Relaxed structures from a DFT study of a vacancy of N beside a vacancy of N in free-standing monolayer h-BN

They can include metastable forms and reference structures, such as a clean host or a free molecule. Learned potentials proposed many of the starting structures, and made any amorphous part.

A slab (B144N142), relaxed in r2SCAN+rVV10:
286
Lattice="29.9931 0 0 -14.9966 25.9748 0 0 0 16" pbc="T T F"
N 5.044 1.402 7.507
N 7.53 1.419 7.5
N 10.018 1.429 7.512
N 12.509 1.436 7.542
B 3.788 2.106 7.537
B 6.279 2.134 7.508
B 8.769 2.149 7.509
B 11.26 2.158 7.526
N 6.25 3.575 7.522
N 8.75 3.593 7.518
N 11.246 3.602 7.529
B 4.986 4.276 7.543
B 7.494 4.306 7.525
B 9.994 4.321 7.526
B 12.489 4.331 7.548
N 7.478 5.749 7.537
N 9.982 5.766 7.535
B 8.726 6.48 7.539
B 11.228 6.495 7.544
N 8.722 7.924 7.548
N 11.224 7.94 7.549
N -8.714 20.903 7.542
B -9.96 21.624 7.535
B -7.461 21.621 7.535
N -9.945 23.06 7.512
N -7.453 23.062 7.51
N -4.962 23.066 7.535
B -11.186 23.778 7.521
B -8.697 23.782 7.501
B -6.207 23.787 7.513
B -3.716 23.793 7.546
N -11.16 25.208 7.509
N -8.689 25.222 7.491
N -6.207 25.231 7.502
N -3.72 25.238 7.53
B -12.386 25.917 7.542
B -9.929 25.94 7.499
B -7.451 25.952 7.495
B -4.966 25.959 7.513
B -2.477 25.966 7.548
B 0.227 0.22 7.636
N 2.566 1.364 7.554
N 15 1.442 7.598
B 1.228 1.881 7.608
B 13.751 2.164 7.568
B 16.241 2.171 7.64
N 1.203 3.362 7.622
N 3.744 3.535 7.555
N 13.738 3.609 7.568
N 16.228 3.615 7.644
B 2.451 4.173 7.594
B 14.981 4.337 7.604
N 2.432 5.629 7.608
N 4.964 5.715 7.557
N 12.48 5.776 7.552
N 14.973 5.783 7.606
B 3.688 6.394 7.588
B 6.216 6.453 7.552
B 13.725 6.504 7.577
N 3.699 7.846 7.604
N 6.214 7.897 7.564
N 13.722 7.949 7.579
N 16.216 7.954 7.647
B 2.441 8.551 7.649
B 4.952 8.596 7.589
B 7.466 8.634 7.56
B 9.971 8.656 7.55
B 12.472 8.669 7.563
B 14.969 8.676 7.608
N 4.966 10.047 7.604
N 7.471 10.081 7.572
N 9.974 10.103 7.558
N 12.473 10.115 7.567
N 14.97 10.121 7.605
B 3.713 10.76 7.636
B 6.217 10.791 7.593
B 8.722 10.818 7.569
B 11.223 10.834 7.564
B 13.722 10.843 7.585
B 16.22 10.845 7.632
N 3.731 12.215 7.647
N 6.231 12.242 7.608
N 8.731 12.266 7.582
N 11.229 12.282 7.574
N 13.727 12.289 7.588
N 16.225 12.29 7.623
B 4.981 12.958 7.633
B 7.481 12.982 7.602
B 9.98 13.002 7.584
B 12.479 13.012 7.584
B 14.977 13.014 7.604
B 17.477 13.01 7.641
N 4.997 14.41 7.646
N 7.495 14.434 7.618
N 9.991 14.452 7.599
N 12.486 14.461 7.594
N 14.983 14.461 7.605
N 17.482 14.454 7.628
B 6.247 15.151 7.639
B 8.744 15.174 7.616
B 11.24 15.187 7.602
B 13.736 15.188 7.602
B 16.235 15.181 7.614
B 18.738 15.168 7.635
N -8.741 16.592 7.635
N 8.76 16.626 7.633
N 11.252 16.638 7.616
N 13.744 16.638 7.609
N 16.24 16.627 7.61
N 18.744 16.61 7.617
B -9.991 17.318 7.611
B -7.483 17.302 7.632
B 17.496 17.34 7.607
B 10.009 17.367 7.632
B 12.501 17.371 7.618
B 14.995 17.36 7.61
N -7.476 18.742 7.597
N -4.974 18.736 7.627
N -9.983 18.758 7.584
N 10.026 18.822 7.649
N 12.513 18.825 7.63
N 15.001 18.81 7.612
N 17.501 18.784 7.594
B -11.231 19.486 7.578
B -8.724 19.465 7.573
B -6.221 19.459 7.594
B -3.722 19.457 7.627
B 16.256 19.523 7.601
B 11.275 19.566 7.648
B 13.761 19.553 7.625
N -11.221 20.925 7.557
N -6.214 20.9 7.559
N -3.718 20.901 7.596
N -1.221 20.906 7.634
N 13.772 21.011 7.635
N 16.261 20.97 7.595
B -4.965 21.623 7.562
B -2.469 21.627 7.602
B 0.028 21.634 7.64
B -12.466 21.658 7.567
B 15.022 21.725 7.617
N -12.452 23.094 7.552
N -2.469 23.072 7.577
N 0.027 23.079 7.623
N 15.034 23.183 7.621
B -13.69 23.842 7.583
B -1.223 23.799 7.592
B 1.273 23.807 7.64
N -1.228 25.244 7.577
N -13.658 25.272 7.578
N 1.266 25.252 7.634
B 0.015 25.972 7.602
B 17.507 0.006 7.672
N 17.491 1.45 7.682
B -0.078 4.008 7.694
B 17.467 4.344 7.71
N -0.093 5.532 7.743
N 17.463 5.788 7.712
B 1.159 6.319 7.674
B 16.217 6.51 7.653
N 1.19 7.794 7.689
B 17.463 8.68 7.695
N -0.026 10.008 7.743
N 2.463 10.012 7.659
N 17.467 10.123 7.675
B 1.222 10.745 7.698
B 18.718 10.844 7.708
N 1.238 12.201 7.698
N 18.725 12.286 7.677
N 21.227 12.277 7.745
B -0.005 12.935 7.72
B 2.486 12.939 7.674
B 19.979 13.001 7.694
B 22.486 12.986 7.749
N -7.5 14.427 7.703
N -4.993 14.409 7.732
N -2.491 14.393 7.733
N 0.006 14.387 7.71
N 2.501 14.392 7.679
N 19.987 14.442 7.662
B -6.241 15.136 7.7
B -3.738 15.123 7.719
B -1.24 15.116 7.714
B 1.255 15.118 7.693
B 3.75 15.13 7.666
B -8.749 15.152 7.667
N -6.235 16.578 7.663
N -3.732 16.568 7.688
N -1.232 16.564 7.696
N 1.265 16.568 7.689
N 3.763 16.581 7.673
N 6.263 16.603 7.653
B -4.98 17.293 7.66
B -2.48 17.289 7.681
B 0.018 17.291 7.687
B 2.515 17.301 7.681
B 5.013 17.32 7.667
B 7.512 17.345 7.65
N -2.474 18.735 7.656
N 0.024 18.739 7.674
N 2.524 18.75 7.679
N 5.026 18.769 7.675
N 7.529 18.798 7.666
B -1.224 19.46 7.656
B 1.274 19.468 7.672
B 3.774 19.484 7.678
B 6.276 19.509 7.677
B 8.779 19.543 7.667
N 1.278 20.915 7.661
N 3.78 20.931 7.679
N 6.287 20.958 7.689
N 8.798 20.998 7.686
N 11.297 21.028 7.666
B 2.527 21.645 7.668
B 5.03 21.666 7.688
B 7.539 21.699 7.699
B 10.051 21.751 7.691
B 12.547 21.776 7.66
N 2.526 23.091 7.664
N 5.032 23.111 7.7
N 7.547 23.145 7.724
N 10.075 23.21 7.722
N 12.578 23.251 7.682
B 3.774 23.821 7.687
B 6.282 23.845 7.73
B 8.8 23.889 7.75
B 11.333 23.981 7.729
B 13.833 24.005 7.663
N 3.765 25.265 7.701
N 13.897 25.518 7.689
B 20.007 0.02 7.76
B 22.517 0.045 7.848
B 27.636 0.294 7.79
N 19.983 1.461 7.807
B 18.731 2.179 7.756
N 18.712 3.623 7.779
B 18.704 6.516 7.791
N 18.708 7.959 7.771
B -0.042 8.547 7.757
B 19.955 8.682 7.828
N 19.964 10.122 7.778
B -1.264 10.756 7.782
B 21.218 10.838 7.8
N -3.752 12.232 7.798
N -1.255 12.208 7.754
N -6.259 12.26 7.797
B -2.498 12.946 7.762
B -4.999 12.965 7.777
N 6.273 25.287 7.774
N 8.797 25.33 7.816
N 11.365 25.453 7.792
B 25.046 0.101 7.878
N 27.571 1.794 7.939
B 21.217 2.191 7.922
B -1.583 3.078 7.926
B 19.945 4.352 7.887
N 19.945 5.795 7.896
B -1.31 6.348 7.918
N -1.29 7.816 7.859
N 21.197 7.963 7.937
B -2.526 8.589 7.927
N -2.516 10.04 7.852
N -5.023 10.091 7.914
N 22.464 10.116 7.877
B -3.76 10.786 7.857
B 23.724 10.821 7.865
N 22.476 1.481 7.96
N 21.185 3.632 7.984
B 21.185 6.523 7.992
B 22.449 8.68 7.963
B 24.955 8.655 8.022
N 24.979 1.522 8.06
B 23.703 2.214 8.109
B 22.408 4.363 8.133
N 22.421 5.805 8.136
N -3.795 7.917 8.062
N 23.691 7.961 8.07
B 26.191 2.278 8.191
N -2.59 5.722 8.179
B 23.667 6.53 8.189
B 26.172 6.487 8.213
N 23.637 3.644 8.259
B 27.306 4.297 8.3
N 24.9 5.815 8.334
B 24.848 4.384 8.404
N 26.059 3.668 8.509

A slab (B81N79, charge -1, net moment 1 μB), relaxed in rev-vdW-DF2:
160
Lattice="22.5838 0 0 -11.2919 19.5581 0 0 0 16" pbc="T T F"
N 2.578 1.37 7.612
N 5.065 1.41 7.58
N 7.556 1.428 7.63
B 3.798 2.12 7.604
B 6.298 2.149 7.609
N 3.763 3.557 7.642
N 6.272 3.598 7.633
B -7.471 17.352 7.631
B -4.97 17.354 7.647
N -7.442 18.786 7.586
N -4.96 18.801 7.608
B -8.677 19.505 7.611
B -6.208 19.525 7.584
B -3.72 19.537 7.637
B 0.218 0.226 7.732
N 10.047 1.44 7.728
B 1.23 1.907 7.696
B 8.794 2.165 7.68
N 1.226 3.381 7.733
N 8.773 3.617 7.691
B 2.452 4.193 7.704
B 5 4.304 7.651
B 7.514 4.336 7.67
N 2.452 5.667 7.749
N 4.987 5.754 7.69
N 7.502 5.789 7.694
B 3.7 6.435 7.733
B 6.235 6.499 7.702
B 8.751 6.527 7.732
N 6.244 7.955 7.73
N 8.753 7.981 7.745
B 7.495 8.7 7.742
N -7.508 14.486 7.732
N -4.987 14.461 7.75
N 12.552 14.53 7.747
B -8.76 15.224 7.715
B -6.239 15.187 7.71
B -3.729 15.181 7.743
N -6.222 16.628 7.652
N -3.72 16.63 7.694
N -8.741 16.663 7.67
N 11.323 16.749 7.742
B -9.988 17.419 7.69
B -2.469 17.361 7.712
N -2.47 18.812 7.685
N -9.951 18.851 7.665
B -1.226 19.547 7.73
B 12.566 0.002 7.84
B 11.289 2.176 7.799
N 11.265 3.628 7.81
B 10.015 4.353 7.753
N 10.006 5.806 7.764
B 1.164 6.354 7.829
B 11.255 6.54 7.828
N 1.212 7.851 7.849
N 3.726 7.902 7.767
N 11.257 7.993 7.821
B 2.462 8.608 7.815
B 4.977 8.659 7.758
B 10.006 8.718 7.778
N 2.495 10.083 7.831
N 5.003 10.124 7.782
N 7.51 10.159 7.758
N 10.014 10.173 7.777
N 12.521 10.174 7.833
B 3.747 10.839 7.814
B 6.256 10.879 7.777
B 8.763 10.902 7.768
B 11.271 10.904 7.795
B 13.783 10.891 7.845
N -6.268 12.312 7.828
N 3.775 12.305 7.828
N 6.282 12.343 7.795
N 13.793 12.34 7.8
N 8.78 12.363 7.775
N 11.281 12.359 7.78
B -7.521 13.042 7.787
B -4.999 13.015 7.811
B -2.487 13.003 7.834
B 0.018 13.005 7.846
B 2.521 13.023 7.842
B 5.028 13.063 7.819
B 7.535 13.101 7.791
B 10.034 13.102 7.775
B 12.542 13.079 7.775
N -2.478 14.456 7.788
N 0.029 14.462 7.825
N 2.538 14.482 7.844
N 5.054 14.525 7.836
N 7.563 14.567 7.806
N 10.051 14.563 7.774
B -1.223 15.185 7.792
B 1.283 15.2 7.832
B 3.793 15.232 7.847
B 6.312 15.292 7.833
B 8.819 15.332 7.796
B 11.305 15.29 7.754
N -1.218 16.637 7.762
N 1.288 16.653 7.826
N 8.855 16.807 7.811
B 0.033 17.372 7.79
B 10.116 17.582 7.783
N 0.026 18.824 7.783
N 10.187 19.088 7.8
B 15.078 0.025 7.938
B 20.206 0.303 7.908
N 12.54 1.452 7.86
B -0.104 4.007 7.851
B 12.506 4.363 7.901
N -0.077 5.581 7.895
N 12.502 5.816 7.904
N 13.76 7.998 7.944
B -0.027 8.601 7.901
B 12.513 8.722 7.865
N -2.508 10.097 7.941
N -0.004 10.075 7.886
N 15.033 10.164 7.903
B -3.757 10.834 7.918
B -1.25 10.813 7.896
B 1.247 10.813 7.856
B 16.304 10.866 7.896
N -3.748 12.286 7.853
N -1.237 12.274 7.86
N 1.268 12.278 7.852
N 3.804 16.685 7.862
N 6.338 16.754 7.858
B 2.542 17.394 7.853
B 5.062 17.439 7.881
B 7.603 17.543 7.859
N 2.532 18.843 7.875
N 5.057 18.882 7.929
N 7.631 19.005 7.913
B 17.612 0.081 7.98
N 15.036 1.469 8.01
N 20.142 1.762 8.02
B 13.783 2.188 7.956
B -1.544 3.139 8.011
N 13.746 3.638 7.988
B -1.297 6.386 8.024
B 13.753 6.547 7.985
N -1.277 7.876 7.976
B -2.518 8.633 8.008
B 15.022 8.717 7.972
B 17.542 8.69 8.044
N -5.029 10.138 7.952
N 17.544 1.506 8.116
B 16.279 2.209 8.128
B 14.983 4.374 8.11
N 14.99 5.826 8.103
N -3.797 7.959 8.097
N 16.266 7.996 8.065
B 18.783 2.269 8.2
N 16.208 3.652 8.222
N -2.587 5.76 8.207
B 18.77 6.509 8.213
B 16.25 6.551 8.158
B 19.927 4.301 8.266
B 17.44 4.392 8.337
N 17.48 5.837 8.282
N 18.64 3.68 8.42

A slab (B144N142, charge -1, net moment 1 μB), relaxed in r2SCAN+rVV10:
286
Lattice="29.9931 0 0 -14.9966 25.9748 0 0 0 16" pbc="T T F"
N 5.048 1.402 7.492
N 7.532 1.419 7.518
B 3.784 2.107 7.539
B 6.277 2.134 7.52
N -9.944 23.059 7.535
B -11.189 23.781 7.535
B -8.699 23.783 7.519
N -11.16 25.207 7.491
N -8.688 25.221 7.486
N -6.206 25.23 7.542
B -12.391 25.923 7.541
B -9.932 25.941 7.481
B -7.453 25.952 7.511
N 2.57 1.363 7.551
N 10.02 1.428 7.581
B 8.768 2.149 7.559
B 11.259 2.157 7.624
N 3.748 3.535 7.597
N 6.253 3.574 7.563
N 8.752 3.592 7.586
N 11.246 3.602 7.639
B 4.982 4.275 7.604
B 7.491 4.305 7.594
B 9.993 4.32 7.625
N 7.479 5.748 7.637
N -11.221 20.925 7.63
N -8.713 20.904 7.611
N -6.215 20.901 7.635
B -9.961 21.627 7.59
B -7.462 21.622 7.597
B -4.966 21.624 7.64
B -12.467 21.663 7.64
N -12.451 23.094 7.595
N -7.453 23.061 7.551
N -4.962 23.066 7.607
B -13.693 23.849 7.639
B -6.209 23.788 7.563
B -3.718 23.793 7.631
N -3.72 25.237 7.616
N -13.658 25.273 7.614
B -4.968 25.959 7.577
B 0.22 0.229 7.71
N 12.508 1.435 7.655
N 14.998 1.441 7.736
B 1.227 1.897 7.667
B 13.75 2.163 7.699
N 1.219 3.362 7.718
N 13.738 3.608 7.709
B 2.44 4.167 7.681
B 12.489 4.33 7.681
N 2.436 5.632 7.737
N 4.966 5.715 7.66
N 9.982 5.765 7.653
N 12.48 5.775 7.697
B 3.68 6.389 7.717
B 6.211 6.451 7.667
B 8.724 6.478 7.66
B 11.227 6.493 7.684
B 13.725 6.502 7.736
N 6.215 7.897 7.708
N 8.723 7.924 7.692
N 11.225 7.939 7.705
N 13.722 7.948 7.747
B 4.948 8.593 7.746
B 7.463 8.632 7.713
B 9.97 8.655 7.708
B 12.472 8.668 7.731
N 7.472 10.081 7.741
N 9.974 10.102 7.73
N 12.474 10.114 7.743
B 8.721 10.816 7.744
B 11.223 10.833 7.742
N 18.744 16.611 7.747
B -9.99 17.319 7.729
B -7.483 17.303 7.736
B 17.496 17.343 7.738
N -7.476 18.743 7.69
N -4.974 18.738 7.716
N -9.982 18.759 7.687
N 15.002 18.811 7.75
N 17.502 18.785 7.711
B -11.231 19.489 7.676
B -8.724 19.467 7.662
B -6.222 19.46 7.68
B -3.723 19.459 7.716
B 16.255 19.527 7.719
N -3.719 20.902 7.682
N -1.223 20.906 7.735
N 16.262 20.971 7.696
B -2.471 21.627 7.696
B 15.021 21.732 7.726
N -2.47 23.071 7.674
N 0.023 23.078 7.739
N 15.034 23.183 7.716
B -1.225 23.799 7.701
N -1.231 25.243 7.693
B -2.478 25.965 7.654
B 0.013 25.971 7.733
B 17.505 0.004 7.816
N 17.488 1.448 7.832
B 16.241 2.169 7.789
N 16.227 3.614 7.8
B 14.981 4.336 7.758
N 14.974 5.781 7.768
B 1.151 6.315 7.832
B 16.219 6.508 7.819
N 3.701 7.848 7.758
N 16.217 7.953 7.819
B 2.439 8.551 7.812
B 14.97 8.674 7.782
N 2.466 10.019 7.826
N 4.967 10.049 7.773
N 14.971 10.12 7.782
N 17.468 10.122 7.845
B 3.713 10.76 7.805
B 6.215 10.789 7.766
B 13.723 10.842 7.763
B 16.222 10.844 7.806
N 3.733 12.218 7.817
N 6.232 12.242 7.785
N 8.731 12.266 7.763
N 11.23 12.282 7.755
N 13.727 12.289 7.766
N 16.226 12.29 7.794
N 18.726 12.286 7.837
B 2.487 12.942 7.834
B 4.98 12.958 7.806
B 7.48 12.982 7.781
B 9.98 13.002 7.765
B 12.479 13.012 7.763
B 14.978 13.014 7.777
B 17.479 13.01 7.804
B 19.982 13 7.84
N -7.499 14.428 7.825
N -4.993 14.412 7.843
N -2.491 14.399 7.849
N 0.006 14.393 7.844
N 2.501 14.396 7.833
N 4.997 14.411 7.815
N 7.495 14.434 7.795
N 19.987 14.443 7.802
N 9.992 14.452 7.778
N 12.487 14.461 7.769
N 14.983 14.461 7.771
N 17.483 14.454 7.783
B -6.241 15.137 7.812
B -3.738 15.125 7.827
B -1.24 15.119 7.834
B 1.255 15.12 7.833
B 3.749 15.131 7.825
B -8.747 15.152 7.793
B 6.246 15.151 7.81
B 8.744 15.174 7.792
B 11.241 15.188 7.777
B 13.737 15.19 7.77
B 16.236 15.182 7.77
B 18.739 15.169 7.778
N -8.741 16.593 7.751
N -6.235 16.58 7.767
N -3.732 16.571 7.788
N -1.233 16.568 7.808
N 1.264 16.571 7.821
N 3.762 16.582 7.824
N 6.261 16.603 7.818
N 8.759 16.625 7.803
N 11.253 16.638 7.786
N 13.745 16.639 7.77
N 16.241 16.628 7.756
B -4.98 17.295 7.757
B -2.48 17.291 7.783
B 0.017 17.293 7.805
B 2.514 17.302 7.819
B 5.012 17.319 7.823
B 7.511 17.345 7.815
B 10.009 17.368 7.799
B 12.501 17.374 7.78
B 14.996 17.363 7.758
N -2.475 18.737 7.752
N 0.022 18.74 7.786
N 2.521 18.75 7.812
N 5.023 18.768 7.825
N 7.526 18.795 7.823
N 10.025 18.821 7.809
N 12.513 18.825 7.784
B -1.226 19.461 7.757
B 1.272 19.468 7.793
B 3.771 19.483 7.818
B 6.273 19.507 7.828
B 8.778 19.543 7.823
B 11.275 19.569 7.802
B 13.761 19.558 7.767
N 1.274 20.914 7.781
N 3.775 20.929 7.816
N 6.282 20.953 7.836
N 8.794 20.993 7.836
N 11.295 21.025 7.814
N 13.773 21.011 7.766
B 0.025 21.633 7.751
B 2.524 21.644 7.798
B 5.027 21.663 7.832
B 7.535 21.696 7.846
B 10.048 21.75 7.838
B 12.546 21.782 7.798
N 2.521 23.088 7.797
N 5.025 23.106 7.844
N 12.576 23.248 7.813
B 1.27 23.806 7.768
B 3.77 23.819 7.829
B 13.833 24.017 7.774
N 1.262 25.251 7.77
N 3.759 25.261 7.847
N 13.898 25.514 7.796
B 20.004 0.016 7.907
B 27.626 0.31 7.926
B 18.731 2.175 7.904
N 18.711 3.62 7.928
B -0.106 3.983 7.861
B 17.469 4.341 7.867
N -0.084 5.551 7.911
N 17.463 5.787 7.874
B 18.709 6.512 7.943
N 1.195 7.805 7.853
N 18.71 7.957 7.927
B -0.039 8.553 7.917
B 17.466 8.677 7.863
N -0.022 10.022 7.899
N 19.966 10.122 7.926
B 1.223 10.749 7.859
B -1.261 10.761 7.926
B 18.721 10.842 7.869
B 21.223 10.836 7.938
N -3.751 12.238 7.921
N -1.253 12.218 7.892
N 1.24 12.209 7.853
N -6.258 12.262 7.917
N 21.229 12.278 7.883
B -2.497 12.949 7.888
B -0.004 12.939 7.863
B -4.997 12.967 7.895
B 22.489 12.986 7.876
N 7.538 23.137 7.87
N 10.067 23.201 7.866
B 6.277 23.841 7.876
B 8.794 23.884 7.895
B 11.328 23.982 7.868
N 6.264 25.28 7.92
N 11.351 25.435 7.932
B 22.513 0.038 7.989
B 25.041 0.091 8.018
N 19.978 1.457 7.951
B -1.54 3.129 8.045
B 19.951 4.348 8.022
N 19.948 5.792 8.03
N -1.283 7.837 8.01
B 19.961 8.678 7.972
N -5.02 10.095 8.037
N -2.513 10.052 7.99
N 22.467 10.117 8.004
B -3.755 10.789 7.985
B 23.729 10.82 7.988
N 8.784 25.317 7.959
N 22.47 1.472 8.089
N 27.556 1.756 8.057
B 21.221 2.185 8.053
N 21.185 3.627 8.106
B -1.298 6.352 8.064
B 21.196 6.517 8.111
N 21.201 7.961 8.063
B -2.518 8.593 8.062
B 22.458 8.676 8.083
B 24.965 8.652 8.137
N 24.971 1.506 8.18
B 23.712 2.204 8.215
B 22.42 4.356 8.231
N 22.427 5.801 8.232
N -3.789 7.924 8.179
N 23.696 7.961 8.177
B 26.209 2.262 8.267
N 23.641 3.638 8.335
B 27.346 4.282 8.338
N -2.58 5.736 8.279
B 23.682 6.522 8.277
B 26.192 6.48 8.303
B 24.871 4.372 8.447
N 24.908 5.811 8.397
N 26.068 3.662 8.519

A slab (B81N79, charge -2), relaxed in rev-vdW-DF2:
160
Lattice="22.5838 0 0 -11.2919 19.5581 0 0 0 16" pbc="T T F"
N 5.065 1.41 7.542
B -6.208 19.525 7.547
N 2.577 1.37 7.581
N 7.556 1.428 7.592
B 3.797 2.121 7.568
B 6.298 2.149 7.573
B 8.795 2.165 7.648
N 3.763 3.556 7.607
N 6.273 3.598 7.597
B 4.999 4.304 7.617
B 7.514 4.336 7.638
N -6.222 16.627 7.622
N -8.741 16.663 7.644
B -7.471 17.352 7.6
B -4.97 17.354 7.615
N -7.442 18.786 7.551
N -4.96 18.8 7.57
N -9.952 18.852 7.644
B -8.678 19.505 7.582
B -3.72 19.536 7.6
B 0.216 0.231 7.712
N 10.048 1.44 7.702
B 1.227 1.909 7.673
N 1.228 3.382 7.711
N 8.774 3.617 7.662
B 2.448 4.191 7.679
B 10.016 4.352 7.733
N 2.451 5.668 7.725
N 4.987 5.754 7.662
N 7.503 5.788 7.665
N 10.007 5.805 7.746
B 3.697 6.433 7.707
B 6.235 6.498 7.676
B 8.751 6.526 7.709
N 3.725 7.902 7.747
N 6.244 7.955 7.704
N 8.753 7.981 7.725
B 4.977 8.658 7.737
B 7.495 8.699 7.719
N 7.51 10.158 7.739
N -7.508 14.486 7.713
N -4.988 14.461 7.729
N 12.552 14.53 7.729
B -8.76 15.224 7.694
B -6.239 15.187 7.687
B -3.729 15.181 7.72
B 11.305 15.291 7.735
N -3.72 16.63 7.664
N -1.219 16.637 7.738
N 11.322 16.75 7.723
B -9.988 17.421 7.669
B -2.47 17.361 7.682
N -2.47 18.811 7.653
B -1.227 19.547 7.705
B 12.565 0.001 7.825
N 12.54 1.451 7.85
B 11.289 2.175 7.782
N 11.266 3.628 7.796
B -0.112 4 7.838
B 1.161 6.352 7.816
B 11.256 6.539 7.818
N 1.212 7.851 7.836
N 11.258 7.992 7.811
B 2.461 8.608 7.799
B 10.006 8.717 7.764
N 2.494 10.083 7.815
N 5.003 10.124 7.762
N 10.015 10.173 7.761
N 12.521 10.173 7.826
B 1.246 10.813 7.844
B 3.746 10.838 7.796
B 6.256 10.879 7.758
B 8.763 10.902 7.75
B 11.271 10.904 7.782
B 13.783 10.891 7.839
N -6.269 12.311 7.819
N -3.748 12.286 7.843
N -1.238 12.274 7.848
N 1.268 12.278 7.838
N 3.774 12.304 7.812
N 6.281 12.343 7.777
N 13.793 12.34 7.788
N 8.78 12.362 7.758
N 11.281 12.359 7.765
B -7.521 13.042 7.774
B -5 13.015 7.797
B -2.488 13.004 7.82
B 0.017 13.005 7.831
B 2.52 13.023 7.827
B 5.028 13.062 7.803
B 7.535 13.101 7.772
B 10.034 13.102 7.758
B 12.542 13.079 7.761
N -2.478 14.456 7.769
N 0.028 14.462 7.808
N 2.538 14.482 7.829
N 5.054 14.525 7.82
N 7.563 14.567 7.789
N 10.051 14.563 7.757
B -1.224 15.185 7.772
B 1.282 15.2 7.817
B 3.793 15.232 7.832
B 6.311 15.292 7.818
B 8.818 15.333 7.78
N 1.287 16.653 7.809
N 3.802 16.684 7.849
N 6.336 16.753 7.847
N 8.854 16.807 7.797
B 0.032 17.372 7.769
B 2.541 17.393 7.839
B 7.601 17.543 7.846
B 10.116 17.585 7.766
N 0.026 18.823 7.762
N 10.185 19.089 7.785
B 15.077 0.024 7.939
B 20.204 0.304 7.904
B 12.507 4.362 7.898
N -0.078 5.581 7.889
N 12.503 5.815 7.902
N 13.76 7.997 7.947
B -0.027 8.601 7.892
B 12.513 8.721 7.86
N -2.508 10.097 7.939
N -0.005 10.076 7.878
N 15.034 10.163 7.902
B -3.757 10.834 7.915
B -1.25 10.814 7.89
B 16.304 10.865 7.893
B 5.061 17.438 7.873
N 2.531 18.842 7.865
N 5.055 18.881 7.927
N 7.628 19.004 7.906
B 17.611 0.08 7.98
N 15.035 1.468 8.018
N 20.14 1.76 8.022
B 13.783 2.187 7.959
B -1.545 3.139 7.997
N 13.747 3.637 7.995
B -1.296 6.385 8.029
B 13.754 6.545 7.993
N -1.277 7.877 7.973
B -2.517 8.633 8.009
B 15.023 8.715 7.979
N -5.029 10.137 7.953
N 17.543 1.504 8.132
B 16.279 2.207 8.144
B 14.985 4.372 8.127
N 14.991 5.825 8.122
N -3.796 7.959 8.109
N 16.267 7.995 8.079
B 17.543 8.689 8.053
B 18.784 2.267 8.223
N 16.209 3.65 8.248
N -2.584 5.76 8.223
B 16.252 6.549 8.175
B 18.774 6.506 8.233
B 19.934 4.295 8.273
N 17.482 5.835 8.306
B 17.444 4.388 8.371
N 18.643 3.676 8.458
